Relaxed structures: In0.9375Al0.0625As0.6875Sb0.3125/In0.125Ga0.875As0.1875Sb0.8125 on In0.25Ga0.75Sb(110)

Each layer is strained to the substrate's lattice, and an alloy is one quasirandom cell.

Bulk In0.9375Al0.0625As0.6875Sb0.3125, strained in its (110) plane (1 Al, 11 As, 15 In and 5 Sb atoms), relaxed in r2SCAN+rVV10:
32
Lattice="8.7879 0 0 0 12.428 0 0 0 8.75" pbc="T T T"
As 6.607 4.747 1.111
As 2.186 4.76 1.123
In 0.009 6.243 1.096
In 4.392 6.226 1.111
As 2.188 10.758 1.108
As 6.605 10.765 1.109
In 4.404 12.219 1.099
In 8.78 12.32 1.172
Sb 4.393 1.553 3.244
As 8.775 1.582 3.244
In 2.116 3.148 3.196
In 6.576 9.188 3.204
In 6.653 3.215 3.294
As 0.007 7.767 3.253
In 2.221 9.238 3.296
As 4.401 7.683 3.357
In 0.094 0.014 5.374
Sb 2.277 4.82 5.448
As 6.503 4.835 5.444
Al 4.492 6.321 5.456
In 8.7 6.331 5.469
As 2.167 10.787 5.455
Sb 6.611 10.813 5.457
In 4.288 12.34 5.47
In 6.573 3.306 7.633
As 4.402 7.681 7.586
In 2.206 9.256 7.642
Sb 4.399 1.555 7.698
Sb 8.779 1.587 7.677
In 2.209 3.244 7.749
As 0.006 7.765 7.687
In 6.589 9.208 7.737

Bulk In0.125Ga0.875As0.1875Sb0.8125, strained in its (110) plane (3 As, 14 Ga, 2 In and 13 Sb atoms), relaxed in r2SCAN+rVV10:
32
Lattice="8.7879 0 0 0 12.428 0 0 0 8.5016" pbc="T T T"
As 6.589 4.746 0.973
Ga 0.012 6.081 1.041
Ga 4.383 6.077 1.041
In 0.112 12.295 1.046
Ga 4.281 12.31 1.046
As 2.199 4.669 1.06
As 2.293 10.774 1.053
Sb 6.499 10.813 1.063
Sb 4.283 1.508 3.14
Ga 2.212 3.192 3.1
In 6.57 3.158 3.086
Sb 0.016 7.757 3.138
Ga 2.22 9.331 3.099
Sb 0.103 1.592 3.221
Sb 4.385 7.729 3.153
Ga 6.577 9.261 3.189
Ga 0.021 0.026 5.341
Ga 4.373 0.014 5.335
Sb 2.211 4.697 5.312
Ga 4.363 6.244 5.324
Ga 0.033 6.253 5.325
Sb 2.196 10.869 5.333
Sb 6.593 10.893 5.316
Sb 6.58 4.774 5.391
Sb 0.005 1.678 7.422
Ga 6.576 9.263 7.44
Sb 4.373 1.593 7.493
Ga 2.207 3.195 7.526
Ga 6.57 3.187 7.535
Sb 0.03 7.782 7.483
Sb 4.369 7.754 7.468
Ga 2.219 9.333 7.535

A superlattice of the two layers (2 Al, 28 As, 28 Ga, 34 In and 36 Sb atoms), relaxed in r2SCAN:
128
Lattice="8.7879 0 0 0 12.428 0 0 0 34.5033" pbc="T T T"
As 2.186 4.593 0.991
As 6.613 10.751 1.035
In 4.407 12.227 1.012
As 6.608 4.582 1.103
In 0.005 6.112 1.11
As 2.183 10.762 1.104
In 4.395 6.084 1.198
In 8.78 12.323 1.174
In 2.119 3.068 3.147
In 6.578 9.111 3.119
Sb 4.394 1.467 3.238
As 0.006 7.669 3.246
As 8.778 1.515 3.282
In 6.65 3.127 3.33
In 2.22 9.16 3.256
As 4.403 7.597 3.389
Sb 2.286 4.745 5.408
As 2.168 10.685 5.441
Sb 6.614 10.712 5.406
In 0.1 12.345 5.378
As 6.503 4.77 5.455
Al 4.495 6.257 5.487
In 8.709 6.257 5.483
In 4.286 12.243 5.461
In 6.569 3.225 7.628
As 4.399 7.601 7.606
In 2.206 9.173 7.644
Sb 4.397 1.466 7.695
Sb 8.781 1.51 7.663
In 2.212 3.17 7.72
As 0.008 7.681 7.703
In 6.589 9.125 7.708
As 6.605 10.685 9.833
As 2.189 4.665 9.869
As 6.606 4.662 9.856
In 4.392 6.141 9.869
In 0.011 6.16 9.867
As 2.189 10.682 9.854
In 4.406 12.143 9.865
In 8.779 12.236 9.896
In 2.116 3.04 11.941
In 6.581 9.134 11.948
Sb 4.398 1.445 12.044
As 8.769 1.484 11.968
In 6.65 3.123 12.026
As 0.004 7.695 12.022
In 2.216 9.172 12.048
As 4.402 7.628 12.092
In 0.095 12.378 14.118
Sb 2.285 4.732 14.18
As 6.498 4.758 14.153
Al 4.486 6.231 14.152
In 8.711 6.243 14.232
As 2.165 10.709 14.224
Sb 6.62 10.716 14.238
In 4.293 12.262 14.31
Sb 0.003 1.626 16.347
As 4.371 7.522 16.311
In 6.534 3.287 16.377
In 2.232 9.17 16.41
As 0.03 7.637 16.496
In 6.56 9.036 16.482
Sb 4.365 1.493 16.555
In 2.225 3.269 16.561
As 6.586 4.917 18.477
Ga 0.015 6.218 18.519
Ga 4.38 6.22 18.454
In 0.104 12.305 18.518
As 2.294 10.787 18.563
Sb 6.486 10.835 18.629
Ga 4.271 12.312 18.633
As 2.2 4.851 18.677
In 6.571 3.246 20.54
Ga 2.208 3.284 20.635
Sb 4.383 7.831 20.618
Sb 0.013 7.853 20.645
Ga 2.214 9.412 20.635
Sb 4.282 1.596 20.652
Sb 0.103 1.663 20.669
Ga 6.579 9.338 20.765
Ga 0.017 0.128 22.827
Ga 4.375 0.113 22.847
Sb 2.205 4.767 22.846
Ga 0.03 6.32 22.811
Ga 4.364 6.306 22.781
Sb 2.196 10.973 22.842
Sb 6.582 4.834 22.875
Sb 6.591 10.991 22.857
Sb 0.005 1.757 24.928
Sb 4.371 7.829 24.939
Sb 4.374 1.678 25.001
Ga 6.571 3.271 25.042
Sb 0.027 7.86 24.966
Ga 6.576 9.343 24.96
Ga 2.219 9.413 25.026
Ga 2.207 3.272 25.054
As 6.59 4.83 26.984
Ga 0.009 6.168 27.031
Ga 4.386 6.165 27.036
Ga 4.278 12.38 27.034
As 2.198 4.762 27.065
As 2.29 10.844 27.059
Sb 6.496 10.88 27.093
In 0.107 12.374 27.063
Sb 4.28 1.601 29.105
In 6.567 3.247 29.112
Ga 2.217 3.292 29.099
Sb 0.017 7.825 29.136
Ga 2.226 9.392 29.103
Sb 0.108 1.686 29.241
Sb 4.384 7.784 29.181
Ga 6.574 9.317 29.212
Ga 0.026 0.08 31.337
Ga 4.376 0.09 31.269
Sb 2.209 4.772 31.327
Ga 0.031 6.327 31.326
Sb 2.206 10.946 31.319
Sb 6.59 10.985 31.305
Sb 6.587 4.849 31.439
Ga 4.37 6.335 31.4
Sb 4.402 1.661 33.397
Sb 0.005 7.907 33.436
Sb 8.787 1.654 33.47
Ga 2.197 3.179 33.47
Ga 6.597 3.202 33.545
Sb 4.392 7.916 33.52
Ga 2.187 9.425 33.529
Ga 6.604 9.431 33.471
